Relaxed structures from a DFT study of the MnP-type PtSi(010) / 7.5 Cl atoms per nm² / MnP-type PtSi(010) junction

They can include metastable forms and reference structures, such as a clean host or a free molecule. Learned potentials proposed many of the starting structures, and made any amorphous part.

The stack (Cl5Pt56Si56), relaxed in r2SCAN under constraints:
117
Lattice="8.1829 0 0 0.4734 8.1692 0 0 0 41" pbc="T T F"
Pt 1.628 0.217 6.5
Pt 7.396 1.799 6.5
Si 4.985 1.96 6.5
Si 1.607 2.633 6.5
Pt 5.956 4.301 6.5
Pt 3.541 5.884 6.5
Si 1.13 6.044 6.5
Si 5.935 6.717 6.5
Si 0 0 8.305
Pt 5.772 0.16 8.305
Pt 3.357 1.743 8.305
Si 7.706 3.412 8.305
Si 4.328 4.084 8.305
Pt 1.917 4.245 8.305
Pt 7.685 5.827 8.305
Si 3.852 7.496 8.305
Pt 1.628 0.217 10.11
Pt 7.396 1.799 10.11
Si 4.985 1.96 10.11
Si 1.607 2.633 10.11
Pt 5.956 4.301 10.11
Pt 3.541 5.884 10.11
Si 1.13 6.044 10.11
Si 5.935 6.717 10.11
Si 8.169 0.008 11.889
Pt 5.752 0.161 11.88
Pt 3.357 1.747 11.932
Si 7.716 3.423 11.901
Si 4.297 4.069 11.881
Pt 1.909 4.267 11.932
Pt 7.673 5.85 11.908
Si 3.833 7.484 11.948
Pt 1.606 0.201 13.645
Pt 5.921 4.271 13.617
Pt 7.413 1.818 13.664
Si 1.632 2.629 13.746
Si 1.159 6.052 13.687
Si 5.91 6.716 13.693
Si 4.971 1.952 13.771
Pt 3.552 5.89 13.83
Pt 5.755 0.173 15.425
Pt 7.668 5.828 15.378
Si 7.739 3.42 15.485
Si 4.268 4.126 15.52
Si 8.587 8.139 15.467
Pt 3.386 1.759 15.612
Pt 1.904 4.247 15.632
Si 3.92 7.357 15.751
Pt 1.666 0.03 16.96
Pt 6 4.149 17.018
Pt 7.567 1.736 17.089
Si 1.282 6.034 17.111
Si 5.618 6.445 17.132
Si 5.117 1.99 17.312
Si 1.619 2.479 17.29
Pt 5.771 0.088 18.452
Cl 0.385 5.631 18.945
Cl 2.434 2.939 19.149
Cl 3.385 6.065 20.412
Cl 5.978 3.961 20.513
Si 5.705 8.065 20.618
Cl 0.614 0.492 20.797
Si 6.359 4.911 22.315
Si 2.782 5.527 22.332
Si 1.841 0.943 22.431
Pt 7.093 7.195 22.411
Pt 4.238 0.655 22.495
Pt 2.83 3.1 22.62
Pt 0.551 4.799 22.605
Si 4.708 2.429 23.975
Pt 4.561 4.897 23.955
Si 1.068 3.001 24.124
Si 5.463 7.182 24.095
Pt 2.983 7.276 24.063
Pt 6.893 3.328 24.215
Si 0.653 6.522 24.15
Pt 0.144 0.753 24.275
Pt 4.223 0.81 25.832
Si 1.839 0.974 25.924
Si 6.59 1.639 25.884
Pt 2.796 3.29 25.888
Si 6.137 5.04 25.877
Si 2.758 5.705 25.896
Pt 7.069 7.373 25.925
Pt 0.4 4.91 26
Pt 0.186 0.758 27.69
Si 4.516 2.405 27.678
Si 1.163 3.099 27.697
Pt 6.914 3.234 27.713
Pt 4.512 4.831 27.684
Si 0.693 6.519 27.737
Si 5.471 7.166 27.716
Pt 3.077 7.343 27.699
Pt 4.227 0.795 29.502
Si 1.817 0.956 29.502
Si 6.621 1.628 29.502
Pt 2.787 3.297 29.502
Pt 0.373 4.879 29.502
Si 6.145 5.04 29.502
Si 2.766 5.713 29.502
Pt 7.115 7.382 29.502
Pt 0.189 0.739 31.307
Si 4.538 2.407 31.307
Si 1.16 3.08 31.307
Pt 6.932 3.241 31.307
Pt 4.517 4.823 31.307
Si 0.683 6.492 31.307
Si 5.488 7.165 31.307
Pt 3.077 7.326 31.307
Pt 4.227 0.795 33.112
Si 1.817 0.956 33.112
Si 6.621 1.628 33.112
Pt 2.787 3.297 33.112
Pt 0.373 4.879 33.112
Si 6.145 5.04 33.112
Si 2.766 5.713 33.112
Pt 7.115 7.382 33.112

The stack (Cl5Pt56Si56), relaxed in r2SCAN under constraints:
117
Lattice="8.1829 0 0 0.4734 8.1692 0 0 0 41" pbc="T T F"
Pt 1.628 0.217 6.5
Pt 7.396 1.799 6.5
Si 4.985 1.96 6.5
Si 1.607 2.633 6.5
Pt 5.956 4.301 6.5
Pt 3.541 5.884 6.5
Si 1.13 6.044 6.5
Si 5.935 6.717 6.5
Si 0 0 8.305
Pt 5.772 0.16 8.305
Pt 3.357 1.743 8.305
Si 7.706 3.412 8.305
Si 4.328 4.084 8.305
Pt 1.917 4.245 8.305
Pt 7.685 5.827 8.305
Si 3.852 7.496 8.305
Pt 1.628 0.217 10.11
Pt 7.396 1.799 10.11
Si 4.985 1.96 10.11
Si 1.607 2.633 10.11
Pt 5.956 4.301 10.11
Pt 3.541 5.884 10.11
Si 1.13 6.044 10.11
Si 5.935 6.717 10.11
Si 8.175 0.011 11.911
Pt 5.752 0.165 11.896
Pt 3.357 1.764 11.93
Si 7.704 3.419 11.905
Si 4.312 4.09 11.901
Pt 1.895 4.245 11.904
Pt 7.687 5.848 11.925
Si 3.836 7.511 11.903
Pt 1.63 0.225 13.715
Pt 7.398 1.805 13.688
Si 4.98 1.97 13.746
Si 1.589 2.644 13.732
Pt 5.956 4.305 13.683
Pt 3.524 5.88 13.684
Si 1.12 6.052 13.741
Si 5.916 6.709 13.689
Pt 5.733 0.144 15.436
Si 7.695 3.438 15.52
Si 4.29 4.066 15.478
Si 3.89 7.525 15.479
Si 8.611 8.166 15.51
Pt 3.392 1.787 15.615
Pt 1.851 4.217 15.578
Pt 7.682 5.867 15.558
Pt 1.707 0.043 17.028
Pt 3.67 5.801 17.02
Pt 7.531 1.717 17.098
Pt 5.984 4.162 17.082
Si 1.606 2.458 17.269
Si 1.25 6.053 17.258
Si 5.881 6.595 17.299
Si 5.081 1.997 17.36
Pt 5.679 0.191 18.701
Cl 2.433 2.954 19.12
Cl 0.542 5.688 19.17
Cl 6.173 3.7 20.459
Cl 3.696 6.056 20.549
Si 5.414 7.562 20.722
Cl 0.324 1.201 20.81
Si 6.893 4.474 22.26
Pt 4.989 1.07 22.429
Si 7.417 0.873 22.523
Si 3.257 4.986 22.545
Pt 6.843 6.855 22.459
Pt 0.945 5.234 22.596
Si 4.104 2.927 23.567
Pt 6.63 2.76 23.997
Pt 5.181 5.241 24.08
Si 0.455 7.071 24.07
Si 5.067 7.683 24.093
Si 0.809 3.569 24.165
Pt 2.815 6.795 24.212
Pt 0.865 1.159 24.318
Pt 2.689 2.796 25.594
Si 6.915 4.381 25.821
Pt 6.914 6.831 25.8
Si 2.65 0.342 25.862
Si 7.356 0.989 25.941
Si 3.558 5.065 25.877
Pt 4.981 1.121 25.979
Pt 1.099 5.193 26.033
Pt 0.886 1.2 27.642
Si 4.181 2.946 27.582
Si 8.533 7.02 27.64
Pt 6.619 2.788 27.673
Si 0.826 3.581 27.737
Pt 5.197 5.281 27.673
Pt 2.794 6.871 27.679
Si 5.182 7.677 27.711
Si 2.621 0.324 29.469
Si 7.425 0.997 29.469
Pt 5.015 1.158 29.469
Pt 2.6 2.74 29.469
Si 6.949 4.409 29.469
Si 3.571 5.082 29.469
Pt 1.16 5.242 29.469
Pt 6.928 6.825 29.469
Pt 0.87 1.214 31.274
Pt 6.639 2.796 31.274
Si 4.228 2.957 31.274
Si 0.849 3.63 31.274
Pt 5.198 5.298 31.274
Pt 2.784 6.881 31.274
Si 8.556 7.041 31.274
Si 5.178 7.714 31.274
Si 2.621 0.324 33.079
Si 7.425 0.997 33.079
Pt 5.015 1.158 33.079
Pt 2.6 2.74 33.079
Si 6.949 4.409 33.079
Si 3.571 5.082 33.079
Pt 1.16 5.242 33.079
Pt 6.928 6.825 33.079

The stack (Cl5Pt58Si58), relaxed in r2SCAN under constraints:
121
Lattice="8.1829 0 0 0.4734 8.1692 0 0 0 41" pbc="T T F"
Pt 1.628 0.217 6.5
Pt 7.396 1.799 6.5
Si 4.985 1.96 6.5
Si 1.607 2.633 6.5
Pt 5.956 4.301 6.5
Pt 3.541 5.884 6.5
Si 1.13 6.044 6.5
Si 5.935 6.717 6.5
Si 0 0 8.305
Pt 5.772 0.16 8.305
Pt 3.357 1.743 8.305
Si 7.706 3.412 8.305
Si 4.328 4.084 8.305
Pt 1.917 4.245 8.305
Pt 7.685 5.827 8.305
Si 3.852 7.496 8.305
Pt 1.628 0.217 10.11
Pt 7.396 1.799 10.11
Si 4.985 1.96 10.11
Si 1.607 2.633 10.11
Pt 5.956 4.301 10.11
Pt 3.541 5.884 10.11
Si 1.13 6.044 10.11
Si 5.935 6.717 10.11
Si 8.175 0.013 11.905
Pt 5.753 0.165 11.912
Pt 3.353 1.766 11.933
Si 7.709 3.417 11.9
Si 4.313 4.083 11.903
Pt 1.897 4.251 11.927
Pt 7.682 5.842 11.906
Si 3.838 7.508 11.904
Pt 1.64 0.239 13.704
Pt 7.408 1.814 13.681
Si 1.602 2.644 13.75
Pt 5.949 4.285 13.693
Pt 3.534 5.875 13.702
Si 1.13 6.065 13.711
Si 5.933 6.702 13.699
Si 4.974 1.96 13.755
Pt 5.767 0.182 15.435
Si 3.889 7.538 15.43
Si 0.003 0.001 15.51
Si 7.727 3.433 15.514
Si 4.316 4.048 15.509
Pt 7.682 5.855 15.504
Pt 1.918 4.219 15.605
Pt 3.366 1.726 15.667
Pt 5.99 4.201 17.093
Pt 3.662 5.885 17.073
Pt 7.53 1.767 17.227
Si 1.203 5.969 17.203
Si 5.985 6.644 17.294
Pt 1.653 0.061 17.38
Si 5.095 2.015 17.415
Si 1.695 2.516 17.357
Si 3.934 7.675 18.83
Pt 5.673 0.283 18.915
Cl 0.419 5.318 19.031
Si 8.181 0.362 19.063
Cl 2.607 3.089 19.159
Cl 3.266 6.875 20.613
Pt 8.074 7.716 21.077
Cl 7.885 2.913 21.197
Si 5.546 0.533 21.27
Cl 5.374 4.877 21.655
Pt 4.827 1.366 23.243
Si 8.279 3.197 23.211
Si 0.874 7.745 23.16
Si 4.714 3.76 23.278
Pt 6.675 6.985 23.344
Pt 2.492 2.951 23.465
Pt 0.942 5.378 23.474
Si 3.076 1.048 24.813
Pt 0.577 1.328 24.81
Si 6.403 0.537 24.887
Pt 6.476 3.011 24.887
Si 2.674 4.712 24.968
Si 7.372 5.305 24.993
Pt 2.504 7.109 25.048
Pt 4.962 5.474 25.131
Pt 4.701 1.413 26.712
Pt 2.287 2.98 26.712
Si 8.061 3.16 26.731
Si 4.188 7.278 26.726
Si 0.82 7.928 26.711
Si 4.656 3.795 26.767
Pt 0.813 5.479 26.847
Pt 6.623 7.127 26.765
Si 3.065 1.216 28.526
Pt 0.65 1.365 28.526
Pt 6.41 2.949 28.547
Si 2.57 4.602 28.528
Pt 4.961 5.445 28.525
Si 6.449 0.54 28.553
Si 7.365 5.277 28.579
Pt 2.576 7.045 28.559
Pt 4.695 1.416 30.343
Pt 2.28 2.999 30.343
Si 8.052 3.159 30.343
Si 4.674 3.832 30.343
Pt 0.84 5.501 30.343
Pt 6.608 7.083 30.343
Si 4.197 7.244 30.343
Si 0.819 7.917 30.343
Si 6.445 0.527 32.148
Si 3.067 1.2 32.148
Pt 0.656 1.36 32.148
Pt 6.424 2.943 32.148
Si 2.591 4.611 32.148
Si 7.395 5.284 32.148
Pt 4.984 5.445 32.148
Pt 2.57 7.027 32.148
Pt 4.695 1.416 33.953
Pt 2.28 2.999 33.953
Si 8.052 3.159 33.953
Si 4.674 3.832 33.953
Pt 0.84 5.501 33.953
Pt 6.608 7.083 33.953
Si 4.197 7.244 33.953
Si 0.819 7.917 33.953

The stack (Cl5Pt56Si56), relaxed in r2SCAN under constraints:
117
Lattice="8.1829 0 0 0.4734 8.1692 0 0 0 41" pbc="T T F"
Pt 1.628 0.217 6.5
Pt 7.396 1.799 6.5
Si 4.985 1.96 6.5
Si 1.607 2.633 6.5
Pt 5.956 4.301 6.5
Pt 3.541 5.884 6.5
Si 1.13 6.044 6.5
Si 5.935 6.717 6.5
Si 0 0 8.305
Pt 5.772 0.16 8.305
Pt 3.357 1.743 8.305
Si 7.706 3.412 8.305
Si 4.328 4.084 8.305
Pt 1.917 4.245 8.305
Pt 7.685 5.827 8.305
Si 3.852 7.496 8.305
Pt 1.628 0.217 10.11
Pt 7.396 1.799 10.11
Si 4.985 1.96 10.11
Si 1.607 2.633 10.11
Pt 5.956 4.301 10.11
Pt 3.541 5.884 10.11
Si 1.13 6.044 10.11
Si 5.935 6.717 10.11
Si 8.179 0.017 11.914
Pt 5.755 0.171 11.904
Pt 3.353 1.764 11.912
Si 7.702 3.427 11.898
Si 4.312 4.091 11.905
Pt 1.89 4.244 11.933
Pt 7.682 5.854 11.906
Si 3.834 7.511 11.904
Pt 1.627 0.23 13.725
Pt 7.397 1.825 13.682
Si 4.986 1.975 13.723
Pt 5.955 4.318 13.691
Pt 3.524 5.863 13.692
Si 1.129 6.059 13.709
Si 5.916 6.731 13.713
Si 1.617 2.652 13.778
Si 3.876 7.541 15.437
Pt 5.746 0.174 15.5
Pt 3.39 1.818 15.547
Si 7.726 3.443 15.487
Si 4.305 4.077 15.508
Pt 7.699 5.861 15.527
Si 8.64 8.152 15.519
Pt 1.876 4.232 15.668
Pt 1.75 0.102 17.091
Pt 7.595 1.732 17.067
Pt 6.025 4.135 17.082
Pt 3.679 5.843 17.059
Si 5.994 6.519 17.242
Si 1.242 6.102 17.254
Si 5.2 1.957 17.372
Si 1.645 2.501 17.371
Pt 4.341 0.03 18.289
Cl 8.5 5.8 19.103
Cl 2.389 3.122 19.203
Cl 5.7 4.066 20.376
Cl 3.183 6.265 20.567
Si 4.899 8.017 20.565
Cl 8.084 1.66 20.738
Si 6.387 4.906 22.161
Pt 4.499 1.492 22.313
Pt 6.356 7.295 22.284
Si 6.935 1.307 22.411
Si 2.751 5.365 22.498
Pt 0.435 5.647 22.513
Si 3.602 3.331 23.481
Pt 6.13 3.181 23.9
Pt 4.706 5.682 23.992
Si 8.12 7.498 23.955
Si 4.567 8.1 23.975
Si 0.31 3.985 24.081
Pt 2.307 7.206 24.124
Pt 0.368 1.578 24.224
Pt 2.195 3.211 25.513
Si 6.421 4.801 25.724
Pt 6.429 7.251 25.718
Si 2.158 0.756 25.762
Si 6.861 1.405 25.845
Si 3.067 5.485 25.783
Pt 4.485 1.535 25.869
Pt 0.606 5.603 25.951
Pt 0.396 1.616 27.546
Si 3.692 3.362 27.49
Si 8.044 7.437 27.549
Pt 6.125 3.201 27.574
Si 0.331 3.993 27.647
Pt 4.708 5.698 27.579
Pt 2.304 7.286 27.581
Si 4.688 8.097 27.612
Si 2.13 0.739 29.374
Si 6.935 1.412 29.374
Pt 4.524 1.572 29.374
Pt 2.109 3.155 29.374
Si 6.458 4.823 29.374
Si 3.08 5.496 29.374
Pt 0.669 5.657 29.374
Pt 6.437 7.239 29.374
Pt 0.38 1.629 31.18
Pt 6.148 3.211 31.18
Si 3.737 3.372 31.18
Si 0.359 4.044 31.18
Pt 4.708 5.713 31.18
Pt 2.293 7.295 31.18
Si 8.065 7.456 31.18
Si 4.687 8.129 31.18
Si 2.13 0.739 32.985
Si 6.935 1.412 32.985
Pt 4.524 1.572 32.985
Pt 2.109 3.155 32.985
Si 6.458 4.823 32.985
Si 3.08 5.496 32.985
Pt 0.669 5.657 32.985
Pt 6.437 7.239 32.985

The stack (Cl5Pt58Si58), relaxed in r2SCAN under constraints:
121
Lattice="8.1829 0 0 0.4734 8.1692 0 0 0 41" pbc="T T F"
Pt 1.628 0.217 6.5
Pt 7.396 1.799 6.5
Si 4.985 1.96 6.5
Si 1.607 2.633 6.5
Pt 5.956 4.301 6.5
Pt 3.541 5.884 6.5
Si 1.13 6.044 6.5
Si 5.935 6.717 6.5
Si 0 0 8.305
Pt 5.772 0.16 8.305
Pt 3.357 1.743 8.305
Si 7.706 3.412 8.305
Si 4.328 4.084 8.305
Pt 1.917 4.245 8.305
Pt 7.685 5.827 8.305
Si 3.852 7.496 8.305
Pt 1.628 0.217 10.11
Pt 7.396 1.799 10.11
Si 4.985 1.96 10.11
Si 1.607 2.633 10.11
Pt 5.956 4.301 10.11
Pt 3.541 5.884 10.11
Si 1.13 6.044 10.11
Si 5.935 6.717 10.11
Si 8.175 0.014 11.908
Pt 5.751 0.169 11.904
Pt 3.354 1.766 11.937
Si 7.708 3.424 11.898
Si 4.318 4.086 11.91
Pt 1.898 4.252 11.921
Pt 7.677 5.846 11.911
Si 3.84 7.511 11.9
Pt 1.637 0.24 13.719
Pt 7.403 1.816 13.67
Si 1.601 2.647 13.743
Pt 5.947 4.291 13.711
Pt 3.535 5.883 13.694
Si 1.129 6.068 13.707
Si 5.938 6.708 13.702
Si 4.978 1.957 13.759
Si 3.882 7.556 15.421
Si 0.008 0.009 15.524
Pt 5.77 0.168 15.459
Si 7.73 3.416 15.515
Si 4.316 4.05 15.517
Pt 7.691 5.843 15.519
Pt 1.909 4.228 15.594
Pt 3.364 1.744 15.658
Pt 6.007 4.174 17.101
Pt 3.658 5.896 17.051
Pt 7.576 1.758 17.207
Si 1.228 6.022 17.172
Si 1.696 2.532 17.349
Si 5.983 6.593 17.276
Pt 1.667 0.095 17.407
Si 5.112 1.994 17.399
Pt 5.782 0.208 18.817
Si 3.992 7.722 18.792
Cl 2.573 3.162 19.143
Cl 0.541 5.623 19.134
Si 8.159 0.2 19.168
Cl 7.709 3.086 20.618
Cl 3.399 6.937 20.6
Si 6.231 0.05 21.145
Cl 5.025 4.461 21.328
Pt 0.436 0.792 21.419
Si 8.132 2.793 22.745
Pt 4.854 0.883 22.841
Si 0.81 7.188 22.824
Si 4.57 3.238 22.941
Pt 6.663 6.521 22.92
Pt 2.348 2.369 23.084
Pt 0.933 4.886 23.107
Si 3.082 0.529 24.432
Pt 6.463 2.521 24.472
Si 6.341 0.026 24.551
Pt 0.504 0.754 24.581
Si 2.635 4.16 24.602
Si 7.334 4.797 24.61
Pt 2.522 6.594 24.663
Pt 4.92 4.932 24.772
Pt 4.709 0.882 26.332
Pt 2.276 2.422 26.337
Si 8.045 2.625 26.338
Si 4.635 3.258 26.419
Pt 0.812 4.939 26.438
Pt 6.597 6.573 26.406
Si 4.173 6.752 26.365
Si 0.808 7.368 26.384
Si 3.056 0.678 28.156
Pt 0.64 0.817 28.185
Pt 6.413 2.408 28.164
Si 2.554 4.056 28.153
Si 7.365 4.74 28.197
Pt 4.952 4.898 28.175
Pt 2.565 6.497 28.187
Si 6.911 8.167 28.189
Pt 4.685 0.874 29.979
Pt 2.271 2.456 29.979
Si 8.043 2.617 29.979
Si 4.664 3.29 29.979
Pt 0.831 4.959 29.979
Pt 6.599 6.541 29.979
Si 4.188 6.702 29.979
Si 0.81 7.374 29.979
Si 3.058 0.657 31.784
Pt 0.647 0.818 31.784
Pt 6.415 2.4 31.784
Si 2.581 4.069 31.784
Si 7.386 4.742 31.784
Pt 4.975 4.902 31.784
Pt 2.56 6.485 31.784
Si 6.909 8.153 31.784
Pt 4.685 0.874 33.589
Pt 2.271 2.456 33.589
Si 8.043 2.617 33.589
Si 4.664 3.29 33.589
Pt 0.831 4.959 33.589
Pt 6.599 6.541 33.589
Si 4.188 6.702 33.589
Si 0.81 7.374 33.589

The stack (Cl5Pt55Si55), relaxed in r2SCAN under constraints:
115
Lattice="8.1829 0 0 0.4734 8.1692 0 0 0 41" pbc="T T F"
Pt 1.628 0.217 6.5
Pt 7.396 1.799 6.5
Si 4.985 1.96 6.5
Si 1.607 2.633 6.5
Pt 5.956 4.301 6.5
Pt 3.541 5.884 6.5
Si 1.13 6.044 6.5
Si 5.935 6.717 6.5
Si 0 0 8.305
Pt 5.772 0.16 8.305
Pt 3.357 1.743 8.305
Si 7.706 3.412 8.305
Si 4.328 4.084 8.305
Pt 1.917 4.245 8.305
Pt 7.685 5.827 8.305
Si 3.852 7.496 8.305
Pt 1.628 0.217 10.11
Pt 7.396 1.799 10.11
Si 4.985 1.96 10.11
Si 1.607 2.633 10.11
Pt 5.956 4.301 10.11
Pt 3.541 5.884 10.11
Si 1.13 6.044 10.11
Si 5.935 6.717 10.11
Si 0.006 0.01 11.925
Pt 5.755 0.167 11.899
Pt 3.354 1.765 11.937
Si 7.714 3.434 11.885
Si 4.314 4.089 11.907
Pt 1.894 4.245 11.905
Pt 7.686 5.849 11.926
Si 3.837 7.52 11.89
Pt 7.42 1.825 13.634
Pt 3.525 5.88 13.644
Pt 1.638 0.217 13.745
Si 4.987 1.987 13.74
Si 1.595 2.644 13.749
Pt 5.95 4.308 13.702
Si 5.909 6.699 13.679
Si 1.116 6.047 13.754
Pt 5.779 0.185 15.366
Si 7.667 3.473 15.497
Si 4.294 4.078 15.521
Si 3.898 7.527 15.479
Pt 3.401 1.786 15.603
Pt 1.848 4.235 15.581
Pt 7.656 5.887 15.593
Si 0.503 8.128 15.564
Pt 7.606 1.737 17.023
Pt 3.695 5.825 17.039
Pt 5.971 4.094 17.116
Pt 1.798 0.084 17.257
Si 5.185 1.766 17.325
Si 1.672 2.486 17.333
Si 1.245 6.096 17.254
Si 5.918 6.7 17.322
Pt 5.332 0.179 19.1
Cl 2.366 3.188 19.148
Cl 0.407 5.746 19.116
Si 3.013 0.01 19.373
Cl 6.012 3.764 19.843
Cl 3.527 6.041 19.934
Cl 7.887 1.031 20.164
Pt 3.803 1.015 21.433
Si 6.209 0.749 21.469
Pt 5.729 6.702 21.633
Si 6.211 4.412 21.799
Si 3.029 2.727 22.895
Si 3.758 7.486 22.971
Pt 5.446 2.494 23.223
Si 7.822 3.375 23.162
Pt 4.052 4.973 23.222
Si 7.421 6.818 23.209
Pt 7.807 0.927 23.371
Pt 1.617 6.579 23.387
Pt 1.42 2.55 24.791
Pt 3.72 0.885 24.938
Si 2.337 4.819 24.881
Si 1.395 0.117 24.95
Si 6.126 0.766 25
Si 5.689 4.171 24.97
Pt 8.051 4.985 24.964
Pt 5.713 6.639 25.03
Pt 7.834 0.988 26.723
Si 2.96 2.702 26.7
Pt 3.948 5.042 26.718
Pt 1.553 6.636 26.745
Si 3.937 7.468 26.739
Pt 5.379 2.543 26.776
Si 7.782 3.39 26.751
Si 7.336 6.804 26.771
Si 1.377 0.087 28.544
Si 6.182 0.76 28.544
Pt 3.771 0.921 28.544
Pt 1.356 2.503 28.544
Si 5.705 4.172 28.544
Si 2.327 4.845 28.544
Pt 8.099 5.005 28.544
Pt 5.684 6.588 28.544
Pt 7.81 0.977 30.349
Pt 5.395 2.559 30.349
Si 2.984 2.72 30.349
Si 7.789 3.393 30.349
Pt 3.955 5.061 30.349
Pt 1.54 6.644 30.349
Si 7.312 6.804 30.349
Si 3.934 7.477 30.349
Si 1.377 0.087 32.154
Si 6.182 0.76 32.154
Pt 3.771 0.921 32.154
Pt 1.356 2.503 32.154
Si 5.705 4.172 32.154
Si 2.327 4.845 32.154
Pt 8.099 5.005 32.154
Pt 5.684 6.588 32.154

One of the parted halves (Cl3Pt27Si28), relaxed in r2SCAN with the first 24 atoms held:
58
Lattice="8.1829 0 0 0.4734 8.1692 0 0 0 41" pbc="T T F"
Pt 1.628 0.217 6.5
Pt 7.396 1.799 6.5
Si 4.985 1.96 6.5
Si 1.607 2.633 6.5
Pt 5.956 4.301 6.5
Pt 3.541 5.884 6.5
Si 1.13 6.044 6.5
Si 5.935 6.717 6.5
Si 0 0 8.305
Pt 5.772 0.16 8.305
Pt 3.357 1.743 8.305
Si 7.706 3.412 8.305
Si 4.328 4.084 8.305
Pt 1.917 4.245 8.305
Pt 7.685 5.827 8.305
Si 3.852 7.496 8.305
Pt 1.628 0.217 10.11
Pt 7.396 1.799 10.11
Si 4.985 1.96 10.11
Si 1.607 2.633 10.11
Pt 5.956 4.301 10.11
Pt 3.541 5.884 10.11
Si 1.13 6.044 10.11
Si 5.935 6.717 10.11
Pt 5.748 0.156 11.908
Pt 3.355 1.744 11.907
Si 7.719 3.427 11.897
Si 4.297 4.073 11.885
Pt 7.674 5.848 11.893
Si 8.633 8.166 11.874
Pt 1.912 4.266 11.955
Si 3.832 7.467 11.961
Pt 1.6 0.195 13.601
Pt 5.941 4.269 13.618
Pt 7.419 1.826 13.658
Si 4.975 1.95 13.741
Si 1.151 6.048 13.709
Si 5.911 6.691 13.695
Si 1.648 2.628 13.769
Pt 3.552 5.864 13.863
Pt 5.785 0.161 15.421
Si 8.621 8.112 15.449
Pt 3.371 1.728 15.526
Si 7.775 3.428 15.457
Si 4.26 4.09 15.536
Pt 7.694 5.84 15.472
Pt 1.913 4.235 15.71
Si 3.934 7.344 15.756
Pt 1.681 0.03 16.949
Pt 7.579 1.719 17.005
Pt 6.041 4.108 16.967
Si 5.686 6.424 17.048
Si 5.186 1.918 17.183
Si 1.349 6.025 17.198
Si 1.634 2.452 17.336
Cl 5.618 7.096 19.005
Cl 0.707 5.663 19.124
Cl 2.401 2.745 19.236

One of the parted halves (Cl2Pt29Si28), relaxed in r2SCAN with the first 24 atoms held:
59
Lattice="8.1829 0 0 0.4734 8.1692 0 0 0 41" pbc="T T F"
Pt 4.227 0.795 29.502
Si 1.817 0.956 29.502
Si 6.621 1.628 29.502
Pt 2.787 3.297 29.502
Pt 0.373 4.879 29.502
Si 6.145 5.04 29.502
Si 2.766 5.713 29.502
Pt 7.115 7.382 29.502
Pt 0.189 0.739 31.307
Si 4.538 2.407 31.307
Si 1.16 3.08 31.307
Pt 6.932 3.241 31.307
Pt 4.517 4.823 31.307
Si 0.683 6.492 31.307
Si 5.488 7.165 31.307
Pt 3.077 7.326 31.307
Pt 4.227 0.795 33.112
Si 1.817 0.956 33.112
Si 6.621 1.628 33.112
Pt 2.787 3.297 33.112
Pt 0.373 4.879 33.112
Si 6.145 5.04 33.112
Si 2.766 5.713 33.112
Pt 7.115 7.382 33.112
Cl 3.188 6.075 20.242
Cl 1.175 0.839 20.384
Si 6.582 5.318 21.316
Pt 5.556 3.404 21.894
Si 2.685 5.568 22.177
Si 1.944 1.057 22.296
Si 6.712 1.485 22.363
Pt 7.163 7.249 22.438
Pt 2.872 3.228 22.522
Pt 0.442 4.808 22.508
Pt 4.376 0.815 22.593
Pt 2.962 7.317 23.844
Pt 0.209 0.782 24.02
Si 5.451 7.117 24.018
Si 1.129 3.084 24.114
Si 0.626 6.511 24.096
Si 4.596 2.551 24.17
Pt 4.433 4.971 24.179
Pt 6.945 3.273 24.386
Si 2.773 5.737 25.819
Pt 4.215 0.768 25.856
Si 1.809 0.949 25.871
Pt 2.778 3.271 25.928
Si 6.131 5.075 25.872
Pt 7.105 7.386 25.894
Si 6.603 1.595 25.951
Pt 0.409 4.937 25.976
Pt 0.178 0.759 27.695
Si 4.506 2.405 27.687
Si 1.153 3.084 27.71
Pt 6.91 3.242 27.736
Pt 4.52 4.835 27.718
Si 0.694 6.52 27.729
Si 5.472 7.173 27.695
Pt 3.063 7.327 27.655

One of the parted halves (Cl2Pt28Si28), relaxed in r2SCAN with the first 24 atoms held:
58
Lattice="8.1829 0 0 0.4734 8.1692 0 0 0 41" pbc="T T F"
Pt 1.628 0.217 6.5
Pt 7.396 1.799 6.5
Si 4.985 1.96 6.5
Si 1.607 2.633 6.5
Pt 5.956 4.301 6.5
Pt 3.541 5.884 6.5
Si 1.13 6.044 6.5
Si 5.935 6.717 6.5
Si 0 0 8.305
Pt 5.772 0.16 8.305
Pt 3.357 1.743 8.305
Si 7.706 3.412 8.305
Si 4.328 4.084 8.305
Pt 1.917 4.245 8.305
Pt 7.685 5.827 8.305
Si 3.852 7.496 8.305
Pt 1.628 0.217 10.11
Pt 7.396 1.799 10.11
Si 4.985 1.96 10.11
Si 1.607 2.633 10.11
Pt 5.956 4.301 10.11
Pt 3.541 5.884 10.11
Si 1.13 6.044 10.11
Si 5.935 6.717 10.11
Si 8.164 0.001 11.879
Pt 5.744 0.154 11.896
Pt 3.351 1.748 11.914
Si 7.731 3.438 11.88
Si 4.303 4.075 11.892
Pt 1.918 4.276 11.945
Pt 7.67 5.845 11.907
Si 3.816 7.475 11.961
Pt 1.595 0.197 13.621
Pt 7.436 1.857 13.621
Si 4.945 1.99 13.744
Pt 5.929 4.259 13.657
Si 1.142 6.035 13.723
Si 5.898 6.658 13.652
Si 1.632 2.637 13.759
Pt 3.538 5.868 13.87
Pt 5.778 0.212 15.213
Si 8.603 8.105 15.435
Si 7.706 3.405 15.519
Pt 7.658 5.826 15.483
Pt 3.381 1.758 15.602
Si 4.245 4.119 15.569
Pt 1.876 4.229 15.698
Si 3.978 7.366 15.764
Pt 1.687 0.02 16.933
Pt 7.543 1.659 17.043
Pt 5.968 4.135 17.072
Si 5.768 6.552 17.115
Si 1.299 6.038 17.176
Si 5.141 1.856 17.257
Si 1.602 2.444 17.331
Pt 5.776 0.09 18.574
Cl 0.563 5.738 19.107
Cl 2.353 2.818 19.231
